Relaxed crystal structures

La2NiO4 (I4/mmm), no spin, relaxed in r2SCAN:
{"group": "I4/mmm", "cell": {"a": 3.929, "c": 12.813}, "sites": [["La", "4e", 0, 0, 0.3516], ["Ni", "2a", 0, 0, 0], ["O", "4c", 0, 0.5, 0], ["O", "4d", 0, 0.5, 0.25]]}

La3Tb (I4/mmm), relaxed in r2SCAN:
{"group": "I4/mmm", "cell": {"a": 5.238, "c": 10.474}, "sites": [["La", "2a", 0, 0, 0], ["La", "4d", 0, 0.5, 0.25], ["Tb", "2b", 0, 0, 0.5]]}

LaPr3 (I4/mmm), relaxed in r2SCAN:
{"group": "I4/mmm", "cell": {"a": 5.288, "c": 10.564}, "sites": [["La", "2a", 0, 0, 0], ["Pr", "2b", 0, 0, 0.5], ["Pr", "4d", 0, 0.5, 0.25]]}

La3Ac (I4/mmm), relaxed in r2SCAN:
{"group": "I4/mmm", "cell": {"a": 5.395, "c": 10.779}, "sites": [["La", "2a", 0, 0, 0], ["La", "4d", 0, 0.5, 0.25], ["Ac", "2b", 0, 0, 0.5]]}

La2PtO4 (I4/mmm), no spin, relaxed in r2SCAN:
{"group": "I4/mmm", "cell": {"a": 4.062, "c": 12.706}, "sites": [["La", "4e", 0, 0, 0.348], ["Pt", "2a", 0, 0, 0], ["O", "4c", 0, 0.5, 0], ["O", "4d", 0, 0.5, 0.25]]}

La2PdO4 (I4/mmm), no spin, relaxed in r2SCAN:
{"group": "I4/mmm", "cell": {"a": 4.065, "c": 12.588}, "sites": [["La", "4e", 0, 0, 0.3493], ["Pd", "2a", 0, 0, 0], ["O", "4c", 0, 0.5, 0], ["O", "4d", 0, 0.5, 0.25]]}
